Relaxed point defects in HgGa4As4Se (R3m)

Each is one defect in a periodic cell, named by the atoms that it adds and removes. Nearby atoms may have rearranged, and its site needn't be the most stable one. Unless it was free, the lattice is the bulk crystal's, which may come from another functional.

One Se vacancy (As28Ga28Hg7Se6, charge +2), relaxed in r2SCAN:
69
Lattice="-8.0882 -7.0046 0 2.022 -10.5069 0 0 -2.3349 16.8491" pbc="T T T"
Hg -1.861 -10.385 0.048
Hg 0.008 -0.192 0.05
Hg -3.802 -14.177 0.133
Hg -2.161 -3.475 0.054
Hg -6.031 -10.222 0.156
Hg -0.274 -7.104 0.151
As -6.076 -17.527 2.582
As -4.065 -13.999 2.628
As -6.076 -10.507 2.646
As -2.018 -10.484 2.579
As -4.061 -7.003 2.553
As -0.01 -6.993 2.64
As -2.055 -3.492 2.586
Ga -6.068 -15.208 3.363
Ga -4.015 -11.661 3.367
Ga -0.004 -11.673 3.379
Ga -6.057 -8.16 3.396
Ga -2.043 -8.168 3.392
Ga -4.045 -4.69 3.381
Ga -0.03 -4.655 3.372
As -6.075 -15.178 5.819
As -4.044 -11.668 5.821
As -0.008 -11.668 5.827
As -6.075 -8.164 5.841
As -2.041 -8.162 5.839
As -4.053 -4.67 5.83
As -0.015 -4.664 5.822
Ga -4.04 -16.344 6.617
Ga -6.061 -12.843 6.59
Ga -2.013 -12.846 6.608
Ga -4.044 -9.341 6.621
Ga -0.004 -9.34 6.606
Ga -2.022 -5.836 6.619
Ga -0.002 -2.338 6.611
As -4.04 -16.34 9.07
As -6.072 -12.831 9.053
As -2.015 -12.835 9.065
As -4.044 -9.339 9.074
As -0.006 -9.34 9.064
As -2.037 -5.826 9.074
As -0.004 -2.345 9.067
Ga -6.055 -17.526 9.814
Ga -4.032 -14.002 9.82
Ga 0 -7.004 9.817
Ga -6.055 -10.508 9.855
Ga -2.015 -10.511 9.858
Ga -4.035 -7.015 9.861
Ga -2.014 -3.504 9.873
As -6.067 -17.559 12.303
As -4 -13.988 12.308
As -6.074 -10.489 12.323
As -2.036 -10.52 12.325
As -4.022 -7.011 12.328
As -0.033 -6.984 12.308
As -2.02 -3.5 12.346
Ga -6.051 -15.185 12.64
Ga -1.989 -15.211 13.116
Ga -4.066 -11.661 13.103
Ga -0.022 -11.679 13.108
Ga -6.02 -8.164 13.108
Ga -2.011 -8.215 13.107
Ga 0.028 -4.655 13.105
Se -2.112 -15.083 15.533
Se -4.025 -11.753 15.521
Se 0.146 -11.592 15.523
Se -6.142 -8.16 15.525
Se -2.018 -8.151 15.526
Se -0.013 -4.831 15.522
Hg -4.08 -9.378 16.833

One Se vacancy (As28Ga28Hg7Se6, charge -2), relaxed in r2SCAN:
69
Lattice="-8.0882 -7.0046 0 2.022 -10.5069 0 0 -2.3349 16.8491" pbc="T T T"
Hg -6.293 -11.141 0.009
Hg -4.179 -7.133 0.03
Hg -8.001 -7.008 0.008
As -4.064 -13.995 2.294
As -6.05 -17.483 2.579
As -6.065 -10.504 2.584
As -2.051 -10.498 2.572
As -4.059 -6.99 2.593
As -0.006 -7.024 2.579
As -2.034 -3.51 2.569
Ga -5.984 -15.109 3.322
Ga -4.061 -11.776 3.316
Ga 0.015 -11.666 3.299
Ga -4.131 -4.605 3.297
Ga -6.058 -8.194 3.359
Ga -2.01 -8.17 3.357
Ga 0.025 -4.702 3.357
As -6.041 -15.176 5.817
As -4.027 -11.689 5.813
As 0.023 -11.664 5.789
As -6.057 -8.179 5.838
As -2.023 -8.176 5.842
As -4.038 -4.668 5.801
As -0.003 -4.683 5.83
Ga -4.014 -16.35 6.628
Ga -6.044 -12.852 6.629
Ga -1.981 -12.843 6.6
Ga -4.025 -9.367 6.633
Ga 0.029 -9.338 6.619
Ga -2.011 -5.844 6.638
Ga 0.017 -2.36 6.612
As -4.01 -16.358 9.089
As -6.041 -12.851 9.102
As -1.965 -12.842 9.063
As -4.027 -9.354 9.11
As 0.023 -9.355 9.097
As -1.992 -5.856 9.126
As 0.022 -2.37 9.072
Ga -6.03 -17.56 9.863
Ga -3.975 -14.01 9.853
Ga -6.035 -10.526 9.927
Ga -1.989 -10.53 9.925
Ga -4.006 -7.023 9.94
Ga -1.983 -3.52 9.935
Ga 0.054 -7.037 9.963
As -6.037 -17.567 12.29
As -3.98 -14.002 12.28
As -6.044 -10.525 12.396
As -2.004 -10.523 12.398
As 0.079 -7.055 12.448
As -4.016 -7.008 12.406
As -1.976 -3.505 12.41
Ga -5.908 -15.265 13.149
Ga -1.982 -15.159 13.198
Ga -4.02 -11.717 13.192
Ga 0.053 -11.668 13.202
Ga -6.044 -8.198 13.204
Ga -1.983 -8.19 13.215
Ga 0.043 -4.707 13.22
Hg -5.036 -15.755 15.471
Se -2.226 -15.102 15.597
Se -4.284 -11.836 15.605
Se 0.081 -11.458 15.618
Se -2.025 -8.29 15.622
Se -6.076 -7.931 15.602
Se -0.037 -4.724 15.625
Hg -1.981 -12.681 16.845
Hg 0.411 -8.905 16.828
Hg -2.234 -5.887 16.847

One Se vacancy (As28Ga28Hg7Se6, charge -1, atomic moments summing to 0.6 μB), relaxed in r2SCAN:
69
Lattice="-8.0882 -7.0046 0 2.022 -10.5069 0 0 -2.3349 16.8491" pbc="T T T"
Hg -6.256 -11.057 -0.001
Hg -1.998 -10.347 -0.001
Hg -4.142 -7.088 0.025
Hg -7.988 -7.04 0.012
Hg -2.257 -3.547 0.005
As -4.068 -13.993 2.264
As -6.061 -17.489 2.576
As -6.075 -10.532 2.58
As -2.052 -10.502 2.566
As -4.063 -6.982 2.582
As 0.01 -7.01 2.582
As -2.045 -3.502 2.568
Ga -5.966 -15.117 3.32
Ga -4.051 -11.786 3.312
Ga 0.006 -11.665 3.318
Ga -6.065 -8.193 3.334
Ga -2.022 -8.175 3.335
Ga -4.136 -4.604 3.293
Ga 0 -4.69 3.371
As -6.041 -15.175 5.809
As -4.031 -11.689 5.805
As 0.012 -11.667 5.804
As -6.059 -8.183 5.819
As -2.018 -8.172 5.821
As -4.048 -4.668 5.795
As -0.006 -4.677 5.839
Ga -4.017 -16.355 6.625
Ga -6.044 -12.852 6.624
Ga -1.993 -12.851 6.612
Ga -4.026 -9.363 6.617
Ga 0.028 -9.337 6.614
Ga -2.018 -5.845 6.631
Ga 0.014 -2.348 6.62
As -4.009 -16.359 9.091
As -6.045 -12.845 9.096
As -1.981 -12.848 9.08
As -4.022 -9.354 9.097
As 0.02 -9.353 9.091
As -1.991 -5.85 9.118
As 0.019 -2.353 9.087
Ga -6.03 -17.535 9.876
Ga -3.998 -14.019 9.867
Ga -6.036 -10.519 9.917
Ga -1.99 -10.529 9.918
Ga -4.002 -7.027 9.925
Ga 0.055 -7.037 9.94
Ga -1.985 -3.519 9.929
As -6.028 -17.555 12.328
As -3.976 -14.008 12.318
As -6.04 -10.524 12.387
As -1.996 -10.522 12.392
As 0.075 -7.052 12.433
As -4.008 -7.013 12.394
As -1.97 -3.509 12.407
Ga -5.926 -15.245 13.186
Ga -1.969 -15.173 13.191
Ga -4.012 -11.704 13.179
Ga 0.052 -11.675 13.194
Ga -6.03 -8.202 13.193
Ga -1.977 -8.192 13.2
Ga 0.051 -4.713 13.204
Se -2.244 -15.103 15.586
Se -4.262 -11.785 15.595
Se 0.082 -11.518 15.613
Se -1.975 -8.274 15.615
Se -6.087 -7.933 15.59
Se -0.03 -4.756 15.616
Hg -5.026 -15.764 15.674
Hg 0.383 -9.004 16.846

One As vacancy (As27Ga28Hg7Se7, charge +3), relaxed in r2SCAN:
69
Lattice="-8.0882 -7.0046 0 2.022 -10.5069 0 0 -2.3349 16.8491" pbc="T T T"
Hg -1.97 -3.512 0.023
As -6.076 -17.569 2.515
As -3.997 -13.989 2.522
As -6.069 -10.491 2.507
As -2.04 -10.52 2.512
As -4.025 -7.014 2.522
As -0.046 -6.977 2.54
As -2.021 -3.505 2.561
Ga -6.054 -15.19 2.771
Ga -4.065 -11.66 3.287
Ga -0.036 -11.682 3.301
Ga -6.019 -8.172 3.285
Ga -2.02 -8.224 3.302
Ga -4.01 -4.714 3.3
Ga 0.038 -4.644 3.304
As -4.011 -11.679 5.765
As -0.019 -11.699 5.779
As -6.106 -8.204 5.765
As -2.077 -8.141 5.78
As -3.991 -4.643 5.776
As -0.021 -4.633 5.779
Ga -4.072 -9.351 6.632
Ga -2.025 -12.859 6.668
Ga -1.982 -5.829 6.671
Ga -0.026 -2.3 6.682
Ga -6.06 -12.337 6.807
Ga -0.447 -9.579 6.81
Ga -5.628 -6.079 6.795
As -4.071 -16.32 9.125
As -6.07 -12.833 9.142
As -2.017 -12.817 9.095
As -4.055 -9.326 9.083
As 0.005 -9.315 9.133
As -2.049 -5.816 9.1
As -0.017 -2.338 9.106
Ga -6.064 -17.546 9.915
Ga -4.004 -13.981 9.914
Ga -6.058 -10.47 9.935
Ga -2.04 -10.499 9.927
Ga -4.036 -7.013 9.926
Ga -0.036 -6.97 9.911
Ga -2.029 -3.495 9.922
As -6.072 -17.499 12.357
As -4.051 -14 12.357
As -6.072 -10.495 12.372
As -2.03 -10.491 12.365
As -4.053 -6.996 12.366
As -0.004 -6.992 12.35
As -2.026 -3.488 12.363
Ga -6.063 -15.171 13.125
Ga -2.016 -15.169 13.123
Ga -4.039 -11.673 13.128
Ga 0.008 -11.667 13.13
Ga -6.067 -8.166 13.14
Ga -2.013 -8.164 13.127
Ga 0 -4.666 13.126
Se -6.087 -15.199 15.537
Se -1.981 -15.201 15.531
Se -4.016 -11.684 15.533
Se 0.006 -11.671 15.541
Se -6.062 -8.164 15.549
Se -2.048 -8.152 15.537
Se 0.018 -4.699 15.533
Hg -4.023 -16.312 16.795
Hg -6.018 -12.869 16.804
Hg -1.996 -12.89 16.811
Hg -4.049 -9.366 16.823
Hg -0.06 -9.344 16.817
Hg 0.009 -2.374 16.785

One As vacancy (As27Ga28Hg7Se7, charge -3), relaxed in r2SCAN:
69
Lattice="-8.0882 -7.0046 0 2.022 -10.5069 0 0 -2.3349 16.8491" pbc="T T T"
Hg -4.074 -14.224 0.039
Hg 0.044 -7.232 0.061
Hg -0.03 -0.4 1.031
As -2.138 -10.489 2.508
As -3.975 -6.858 2.517
As -4.24 -14.169 2.602
As -6.12 -10.294 2.559
As 0.155 -7.113 2.616
As -1.961 -3.252 2.564
Ga 0.163 -11.182 3.186
Ga -2.001 -8.122 3.244
Ga -6.259 -7.663 3.201
Ga 0.009 -4.645 3.246
Ga -4.189 -11.7 3.256
Ga -4.018 -4.509 3.263
Ga -6.077 -16.013 3.419
As 0.009 -11.618 5.725
As -6.055 -8.128 5.741
As -6.064 -15.198 5.834
As -4.056 -11.663 5.756
As -2.01 -8.159 5.763
As -4.047 -4.638 5.776
As 0.002 -4.641 5.762
Ga -4.028 -16.344 6.634
Ga -6.063 -12.846 6.558
Ga -1.995 -12.814 6.55
Ga -4.039 -9.314 6.552
Ga 0.015 -9.34 6.634
Ga -2.01 -5.826 6.559
Ga 0.015 -2.288 6.553
As -6.064 -12.837 9.037
As -2.026 -12.831 9.037
As -4.027 -9.344 9.044
As -2.019 -5.839 9.042
As 0.003 -2.331 9.038
As -4.017 -16.342 9.1
As -0.004 -9.345 9.091
Ga -6.045 -17.521 9.888
Ga -4.03 -14.005 9.878
Ga -6.044 -10.509 9.855
Ga -2.009 -10.519 9.9
Ga -4.014 -7.029 9.898
Ga 0.017 -7.011 9.857
Ga -2.019 -3.504 9.855
As -6.061 -17.54 12.345
As -4.038 -14.018 12.34
As -6.074 -10.524 12.307
As 0.013 -7.047 12.307
As -2.021 -3.518 12.314
As -2.029 -10.524 12.359
As -4.029 -7.029 12.363
Ga -6.044 -15.207 13.147
Ga 0.01 -4.733 13.105
Ga -2.004 -15.2 13.158
Ga -4.049 -11.689 13.153
Ga 0.002 -11.701 13.18
Ga -6.046 -8.205 13.184
Ga -1.991 -8.195 13.162
Se -6.067 -15.176 15.54
Se -4.045 -11.628 15.542
Se 0.009 -4.505 15.456
Se -2.083 -15.236 15.556
Se 0.207 -11.853 15.552
Se -6.32 -8.361 15.555
Se -1.935 -8.177 15.562
Hg -6.175 -12.818 16.845
Hg -1.956 -12.778 16.794
Hg -4.12 -9.161 16.808
Hg -1.891 -5.766 16.847

One As vacancy (As27Ga28Hg7Se7, charge +1), relaxed in r2SCAN:
69
Lattice="-8.0882 -7.0046 0 2.022 -10.5069 0 0 -2.3349 16.8491" pbc="T T T"
As -4.024 -14.035 2.39
As -6.113 -10.545 2.387
As -2.064 -10.519 2.424
As -0.012 -6.983 2.42
As -3.978 -6.947 2.412
As -2.019 -3.531 2.397
Hg -6.111 -17.465 2.544
Ga -4.099 -11.699 3.268
Ga -1.988 -8.191 3.307
Ga -4.044 -4.66 3.319
Ga -0.02 -4.633 3.324
Ga -6.059 -14.792 3.421
Ga -0.332 -11.878 3.422
Ga -5.701 -8.364 3.406
As -4.066 -11.679 5.745
As -6.071 -15.164 5.812
As -0.008 -11.665 5.808
As -6.079 -8.166 5.795
As -2.038 -8.159 5.766
As -4.04 -4.65 5.772
As -0.015 -4.681 5.773
Ga -4.016 -16.327 6.595
Ga -6.068 -12.814 6.62
Ga -2.05 -12.845 6.61
Ga -4.015 -9.364 6.599
Ga -0.023 -9.319 6.603
Ga -2.027 -5.841 6.608
Ga -0.001 -2.367 6.595
As -4.05 -16.341 9.048
As -0.004 -2.331 9.046
As -6.075 -12.835 9.064
As -2.03 -12.836 9.057
As -4.048 -9.344 9.056
As -0.003 -9.331 9.055
As -2.04 -5.838 9.06
Ga -6.061 -17.517 9.866
Ga -4.042 -14.013 9.865
Ga -6.062 -10.51 9.873
Ga -2.004 -10.513 9.876
Ga -4.051 -7.017 9.879
Ga -0.003 -6.999 9.871
Ga -2.015 -3.507 9.867
As -6.064 -17.535 12.323
As -4.044 -14.014 12.318
As -6.074 -10.515 12.323
As -2.014 -10.516 12.34
As -4.047 -7.02 12.343
As 0.004 -7.01 12.329
As -2.016 -3.508 12.322
Ga -6.054 -15.204 13.087
Ga -2.008 -15.189 13.099
Ga -4.037 -11.683 13.107
Ga -2.005 -8.186 13.105
Ga 0.013 -11.694 13.165
Ga -6.052 -8.192 13.163
Ga 0.009 -4.693 13.156
Se -2.075 -15.227 15.515
Se -6.078 -15.123 15.5
Se -3.957 -11.62 15.525
Se -1.955 -8.17 15.53
Se 0.015 -4.313 15.538
Se 0.313 -11.889 15.562
Se -6.385 -8.392 15.553
Hg -4.105 -16.549 16.632
Hg -6.139 -12.709 16.621
Hg -1.852 -5.737 16.627
Hg -1.867 -12.804 16.671
Hg 0.055 -9.563 16.672
Hg -4.152 -9.144 16.658

One As vacancy (As27Ga28Hg7Se7, charge -1), relaxed in r2SCAN:
69
Lattice="-8.0882 -7.0046 0 2.022 -10.5069 0 0 -2.3349 16.8491" pbc="T T T"
Hg -7.589 -7.303 1.582
As -6.032 -10.593 2.434
As -4.22 -14.234 2.532
As -2.125 -10.545 2.506
As -0.058 -6.975 2.48
As -3.919 -6.874 2.45
As -1.979 -3.229 2.549
Ga -5.774 -8.28 3.21
Ga -6.389 -15.489 3.326
Ga -4.113 -11.859 3.288
Ga 0.09 -11.236 3.326
Ga -2.034 -8.184 3.276
Ga -0.039 -4.591 3.277
Ga -4.031 -4.546 3.298
As -6.098 -8.147 5.679
As -6.118 -15.199 5.789
As -4.077 -11.688 5.759
As -0.015 -11.62 5.794
As -2.035 -8.169 5.767
As -0.023 -4.657 5.756
As -4.051 -4.639 5.775
Ga -4.054 -9.337 6.548
Ga -4.053 -16.334 6.555
Ga -6.09 -12.85 6.567
Ga -2.028 -12.822 6.584
Ga -2.03 -5.839 6.578
Ga -0.014 -2.321 6.558
Ga -0.018 -9.334 6.672
As -4.056 -16.34 9.033
As -6.081 -12.839 9.039
As -4.058 -9.339 9.03
As -0.007 -2.325 9.034
As -2.031 -12.825 9.054
As -0.018 -9.321 9.116
As -2.036 -5.833 9.053
Ga -6.062 -17.517 9.881
Ga -4.044 -14.01 9.86
Ga -6.066 -10.511 9.86
Ga -2.024 -10.505 9.901
Ga -4.054 -7.014 9.866
Ga 0.002 -6.983 9.896
Ga -2.02 -3.502 9.87
As -6.068 -17.533 12.342
As -4.049 -14.011 12.325
As -6.074 -10.51 12.322
As -4.053 -7.012 12.337
As -2.022 -3.504 12.339
As -2.023 -10.503 12.368
As 0.006 -6.992 12.354
Ga -6.054 -15.2 13.125
Ga -2.018 -15.189 13.135
Ga -4.042 -11.679 13.134
Ga -2.008 -8.164 13.138
Ga 0.007 -11.693 13.202
Ga -6.052 -8.191 13.185
Ga 0.011 -4.673 13.19
Se -6.08 -15.194 15.525
Se -2.077 -15.229 15.544
Se -3.984 -11.629 15.539
Se -1.954 -8.093 15.546
Se 0.257 -11.885 15.596
Se -6.327 -8.352 15.573
Se 0.029 -4.359 15.578
Hg -6.138 -12.805 16.689
Hg -4.103 -9.163 16.716
Hg -4.062 -16.526 16.811
Hg -1.913 -12.81 16.793
Hg -0.026 -9.566 16.766
Hg -1.871 -5.69 16.829

One As vacancy (As27Ga28Hg7Se7, charge +2, atomic moments summing to 0.4 μB), loosely relaxed in r2SCAN:
69
Lattice="-8.0882 -7.0046 0 2.022 -10.5069 0 0 -2.3349 16.8491" pbc="T T T"
Hg -4.061 -7.033 0.005
Hg -1.985 -3.513 0.023
As -6.066 -17.571 2.526
As -3.992 -13.989 2.531
As -6.066 -10.498 2.522
As -2.034 -10.522 2.535
As -4.036 -7.009 2.552
As -0.034 -6.986 2.564
As -2.015 -3.512 2.562
Ga -6.04 -15.197 2.887
Ga -4.059 -11.666 3.315
Ga -0.019 -11.69 3.317
Ga -6.028 -8.186 3.331
Ga -2.024 -8.216 3.324
Ga -4.007 -4.699 3.337
Ga 0.039 -4.654 3.33
As -4.014 -11.685 5.782
As 0.017 -11.698 5.783
As -6.093 -8.168 5.791
As -2.053 -8.167 5.792
As -0.004 -4.662 5.798
As -4.028 -4.64 5.797
Ga -3.978 -16.359 6.636
Ga -2.003 -12.845 6.647
Ga -4.082 -9.343 6.631
Ga -2.015 -5.839 6.64
Ga 0.015 -2.315 6.66
Ga -6.045 -12.501 6.761
Ga -0.271 -9.505 6.751
As -4.061 -16.322 9.072
As -6.071 -12.84 9.135
As -2.02 -12.826 9.085
As -4.057 -9.33 9.078
As 0.011 -9.324 9.128
As -2.045 -5.823 9.082
As -0.009 -2.333 9.096
Ga -6.041 -17.526 9.902
Ga -4.015 -14.005 9.9
Ga -6.06 -10.481 9.919
Ga -2.037 -10.505 9.901
Ga -4.046 -7.005 9.891
Ga -0.03 -6.984 9.904
Ga -2.022 -3.5 9.904
As -4.044 -14.006 12.35
As -2.021 -10.498 12.35
As -4.049 -7.002 12.347
As -6.065 -17.509 12.35
As -6.069 -10.503 12.366
As -0.004 -6.999 12.351
As -2.027 -3.496 12.354
Ga -6.057 -15.178 13.121
Ga -2.016 -15.181 13.127
Ga -4.032 -11.678 13.122
Ga 0.013 -11.676 13.128
Ga -6.057 -8.172 13.137
Ga -2.013 -8.173 13.125
Ga 0.002 -4.67 13.124
Se -6.086 -15.195 15.536
Se -1.987 -15.182 15.538
Se -4.023 -11.679 15.532
Se 0.008 -11.66 15.542
Se -6.058 -8.161 15.549
Se -2.051 -8.164 15.54
Se 0.015 -4.692 15.534
Hg -4.023 -16.308 16.813
Hg -6.028 -12.867 16.822
Hg -1.997 -12.857 16.835
Hg -8.08 -9.367 16.802
Hg -0.053 -9.329 16.844

One As vacancy (As27Ga28Hg7Se7, charge -2, atomic moments summing to 0.6 μB), relaxed in r2SCAN:
69
Lattice="-8.0882 -7.0046 0 2.022 -10.5069 0 0 -2.3349 16.8491" pbc="T T T"
Hg -1.87 -3.362 0.005
Hg -7.823 -7.403 1.361
As -6.039 -10.498 2.49
As -2.12 -10.532 2.512
As 0.006 -7.012 2.52
As -3.943 -6.883 2.478
As -4.238 -14.237 2.564
As -1.967 -3.229 2.57
Ga -5.987 -8.08 3.178
Ga -4.131 -11.828 3.27
Ga 0.156 -11.163 3.263
Ga -2.032 -8.169 3.264
Ga -0.011 -4.604 3.265
Ga -4.024 -4.544 3.281
Ga -6.351 -15.63 3.369
As -6.076 -8.142 5.7
As -6.103 -15.182 5.821
As -4.069 -11.679 5.751
As -0.003 -11.612 5.756
As -2.028 -8.163 5.766
As -4.053 -4.639 5.773
As -0.012 -4.644 5.76
Ga -4.049 -9.329 6.55
Ga -4.048 -16.34 6.574
Ga -6.079 -12.837 6.571
Ga -2.014 -12.815 6.561
Ga -2.022 -5.829 6.567
Ga -0.001 -2.299 6.553
Ga -0.008 -9.335 6.661
As -6.074 -12.834 9.043
As -2.027 -12.824 9.041
As -4.044 -9.34 9.04
As -2.029 -5.835 9.045
As -0.002 -2.327 9.033
As -4.045 -16.341 9.05
As -0.014 -9.331 9.107
Ga -6.056 -17.519 9.885
Ga -4.036 -14.007 9.864
Ga -6.054 -10.507 9.863
Ga -2.019 -10.51 9.909
Ga -4.04 -7.016 9.874
Ga 0.008 -6.995 9.88
Ga -2.02 -3.501 9.861
As -6.063 -17.539 12.344
As -4.043 -14.015 12.33
As -6.077 -10.515 12.319
As -4.041 -7.017 12.343
As 0.008 -7.02 12.332
As -2.024 -3.509 12.326
As -2.026 -10.514 12.373
Ga -6.048 -15.206 13.131
Ga -2.011 -15.194 13.148
Ga -4.048 -11.684 13.147
Ga -2.003 -8.177 13.149
Ga 0.006 -11.697 13.202
Ga -6.044 -8.195 13.186
Ga 0.007 -4.703 13.156
Se -6.068 -15.181 15.529
Se -4.002 -11.628 15.546
Se 0.024 -4.4 15.529
Se -2.081 -15.238 15.553
Se 0.251 -11.889 15.586
Se -6.316 -8.364 15.563
Se -1.935 -8.11 15.554
Hg -4.071 -16.549 16.844
Hg -6.156 -12.8 16.756
Hg -1.925 -12.802 16.799
Hg 0.011 -9.572 16.806
Hg -4.093 -9.153 16.755

One Hg vacancy (As28Ga28Hg6Se7, charge -2), relaxed in r2SCAN:
69
Lattice="-8.0882 -7.0046 0 2.022 -10.5069 0 0 -2.3349 16.8491" pbc="T T T"
As -6.079 -17.51 2.263
As -4.073 -14.022 2.547
As -6.077 -10.483 2.534
As -2.007 -10.514 2.542
As -4.07 -7 2.546
As 0.006 -7.021 2.537
As -2.02 -3.488 2.541
Ga -6.062 -15.304 3.296
Ga -4.042 -11.679 3.287
Ga 0.109 -11.629 3.296
Ga -2.022 -8.178 3.307
Ga -6.166 -8.116 3.289
Ga -4.036 -4.669 3.312
Ga 0.009 -4.683 3.303
As -6.074 -15.182 5.787
As -4.05 -11.672 5.783
As 0.005 -11.664 5.789
As -6.081 -8.162 5.785
As -2.029 -8.17 5.798
As -4.05 -4.663 5.801
As -0.005 -4.668 5.797
Ga -4.043 -16.347 6.61
Ga -6.06 -12.854 6.593
Ga -2.008 -12.836 6.594
Ga -4.048 -9.338 6.597
Ga 0.009 -9.344 6.615
Ga -2.017 -5.841 6.61
Ga 0.007 -2.332 6.613
As -4.047 -16.341 9.082
As -6.07 -12.839 9.069
As -2.023 -12.836 9.069
As -4.047 -9.341 9.075
As -0.001 -9.334 9.087
As -2.031 -5.835 9.084
As -0.001 -2.335 9.083
Ga -6.058 -17.517 9.914
Ga -4.035 -14.009 9.897
Ga -6.054 -10.517 9.908
Ga -2.009 -10.51 9.91
Ga -4.043 -7.016 9.911
Ga 0.007 -7.002 9.906
Ga -2.016 -3.505 9.908
As -6.064 -17.523 12.369
As -4.044 -14.009 12.357
As -6.073 -10.513 12.363
As -2.023 -10.508 12.373
As -4.043 -7.008 12.376
As 0.002 -7.007 12.37
As -2.019 -3.501 12.364
Ga -6.054 -15.192 13.167
Ga -2.009 -15.18 13.176
Ga -4.039 -11.68 13.175
Ga 0.001 -11.678 13.219
Ga -6.044 -8.182 13.219
Ga -2.009 -8.18 13.178
Ga 0.007 -4.692 13.221
Se -2.072 -15.206 15.575
Se -6.076 -15.137 15.566
Se 0.271 -11.852 15.584
Se -3.998 -11.649 15.576
Se -6.356 -8.353 15.582
Se -2.008 -8.161 15.584
Se 0.003 -4.345 15.583
Hg -4.072 -16.551 16.823
Hg -1.874 -12.763 16.82
Hg -6.196 -12.741 16.807
Hg 0.007 -9.54 16.81
Hg -4.192 -9.208 16.824
Hg -1.862 -5.735 16.813

One Ga vacancy (As28Ga27Hg7Se7, charge -3), relaxed in r2SCAN:
69
Lattice="-8.0882 -7.0046 0 2.022 -10.5069 0 0 -2.3349 16.8491" pbc="T T T"
Hg -6.059 -17.495 0.008
Hg -4.063 -14.026 0.009
Hg -6.065 -10.506 0.013
Hg -2.015 -10.513 0.014
Hg -4.032 -7.009 0.011
Hg 0.023 -7.027 0.005
Hg -2.017 -3.507 0.004
As -6.077 -17.504 2.569
As -4.057 -14.005 2.571
As -6.079 -10.495 2.572
As -2.035 -10.501 2.572
As -4.061 -6.997 2.569
As -0.007 -7.001 2.566
As -2.028 -3.488 2.565
Ga -6.065 -15.181 3.404
Ga -4.047 -11.677 3.388
Ga 0.003 -11.67 3.401
Ga -6.069 -8.17 3.405
Ga -2.023 -8.169 3.381
Ga -4.036 -4.667 3.382
Ga 0.001 -4.673 3.385
As -4.053 -11.67 5.841
As 0.008 -11.659 5.85
As -2.033 -8.171 5.829
As -4.051 -4.664 5.829
As -0.002 -4.663 5.831
As -6.069 -15.196 5.854
As -6.097 -8.154 5.854
Ga -2.015 -5.839 6.644
Ga -6.066 -12.864 6.654
Ga -1.999 -12.84 6.652
Ga -4.06 -9.326 6.653
Ga -0.013 -9.331 6.745
Ga -4.017 -16.336 6.76
Ga 0.001 -2.353 6.756
As -6.053 -12.868 9.099
As -2.01 -12.808 9.098
As -4.09 -9.324 9.099
As -2.017 -5.834 9.088
As -4.226 -16.446 9.169
As 0.164 -9.446 9.157
As -0.007 -2.109 9.164
Ga -3.99 -14.11 9.793
Ga -6.175 -10.498 9.79
Ga -1.97 -10.421 9.792
Ga -0.005 -7.105 9.793
Ga -4.112 -6.937 9.797
Ga -1.915 -3.469 9.789
As -6.063 -17.509 12.074
As -4.054 -14.016 12.295
As -6.07 -10.491 12.292
As -2.009 -10.514 12.293
As -4.059 -7.009 12.298
As 0.019 -7.019 12.295
As -2.017 -3.485 12.294
Ga -6.047 -15.293 13.059
Ga -2.005 -15.179 13.066
Ga -4.036 -11.679 13.058
Ga 0.109 -11.624 13.054
Ga -2.012 -8.179 13.06
Ga -6.15 -8.124 13.057
Ga 0.012 -4.683 13.061
Se -6.067 -15.16 15.521
Se -2.029 -15.179 15.518
Se -4.043 -11.674 15.511
Se -0.01 -11.682 15.516
Se -6.052 -8.177 15.52
Se -2.012 -8.173 15.512
Se 0 -4.662 15.513

One Ga vacancy (As28Ga27Hg7Se7, charge -2, atomic moments summing to 0.6 μB), relaxed in r2SCAN:
69
Lattice="-8.0882 -7.0046 0 2.022 -10.5069 0 0 -2.3349 16.8491" pbc="T T T"
Hg -6.059 -17.492 0.006
Hg -4.058 -14.026 0.011
Hg -6.066 -10.504 0.006
Hg -2.012 -10.521 0.011
Hg -4.017 -7.007 0.008
Hg 0.027 -7.024 0.014
Hg -2.015 -3.51 0.009
As -6.082 -17.504 2.561
As -4.058 -14.005 2.566
As -6.081 -10.496 2.559
As -2.036 -10.498 2.564
As -4.061 -7.001 2.559
As -0.007 -7 2.566
As -2.034 -3.488 2.563
Ga -6.065 -15.182 3.39
Ga -4.048 -11.675 3.369
Ga -0.003 -11.668 3.384
Ga -6.072 -8.171 3.374
Ga -2.024 -8.167 3.368
Ga -4.043 -4.674 3.367
Ga -0.002 -4.669 3.368
As -6.085 -15.193 5.843
As -4.055 -11.667 5.827
As -0.006 -11.656 5.836
As -6.09 -8.158 5.824
As -2.035 -8.167 5.818
As -4.053 -4.663 5.821
As -0.004 -4.666 5.82
Ga -6.066 -12.861 6.641
Ga -2.012 -12.843 6.641
Ga -4.056 -9.326 6.64
Ga -2.019 -5.836 6.634
Ga -4.034 -16.344 6.704
Ga -0.025 -9.331 6.736
Ga 0 -2.34 6.693
As -4.18 -16.452 9.13
As -6.084 -12.868 9.094
As -2.035 -12.823 9.095
As 0.18 -9.467 9.147
As -4.063 -9.323 9.093
As -2 -5.801 9.085
As 0.017 -2.167 9.118
Ga -4.046 -14.088 9.844
Ga -6.127 -10.487 9.838
Ga -1.966 -10.425 9.818
Ga -0.025 -7.115 9.826
Ga -4.087 -6.945 9.835
Ga -1.963 -3.438 9.849
As -6.052 -17.511 12.062
As -4.062 -14.019 12.321
As -6.063 -10.487 12.318
As -2.002 -10.518 12.305
As -4.057 -7.012 12.319
As 0.023 -7.026 12.311
As -2.012 -3.473 12.326
Ga -6.054 -15.307 13.083
Ga -2.007 -15.179 13.079
Ga -4.031 -11.675 13.08
Ga 0.118 -11.607 13.078
Ga -2.011 -8.182 13.075
Ga -6.156 -8.114 13.085
Ga 0.016 -4.685 13.076
Se -6.065 -15.164 15.529
Se -2.024 -15.182 15.518
Se -4.039 -11.675 15.518
Se -0.008 -11.675 15.525
Se -6.045 -8.178 15.532
Se -2.004 -8.172 15.515
Se -0.001 -4.661 15.516
